FrCrF6 (R-3m)

The starting structure is a guess, made by putting other elements into another crystal's structure, with its cell estimated from like compounds, by learned potentials and a fit to DFT's volumes.

Structure relaxed by r2SCAN in the program VASP.

Computing times, on virtual CPUs of a shared AMD EPYC server
Method | k-points | One run
r2SCAN (VASP) | 8×8×8 | 4.2 min on 16 CPUs
HSE06 (VASP) | 4×4×4 | 27 min on 16 CPUs
One run is the wall time to compute the 8-atom cell from scratch, at fixed geometry with those k-points, plus any analysis of its bands, orbitals and charges, which differs between methods.

r2SCAN tends to overstate a metal's moments. r2SCAN often misses the gap of magnetic compounds like this one. The density of states is a broadened average over interpolated bands, and can be 20% or more from the value at the Fermi level itself. The spins were started parallel. A review of the runs doubts the density of states, as the average over energy may be far from the value at the Fermi level itself, and can even change the other way.

Property | r2SCAN
Formation energy (eV/atom) | −2.612
Spin moment per atom (μB) | 0.12
Volume per atom (Å³) | 17.99
Density of states within 0.4 eV of E_F (states/eV per atom) | 0.52

It has no band gap in r2SCAN, and the states at the Fermi level are mainly Cr d and F p.

The crystal is trigonal (R-3m). Its primitive cell in fractional coordinates:
a, b, c = 5.287, 5.287, 5.287 Å; α, β, γ = 97.26°, 97.26°, 97.26°
F 0.7359 0.4195 0.7359
F 0.2641 0.5805 0.2641
F 0.7359 0.7359 0.4195
F 0.2641 0.2641 0.5805
F 0.4195 0.7359 0.7359
F 0.5805 0.2641 0.2641
Cr 0.5 0.5 0.5
Fr 0 0 0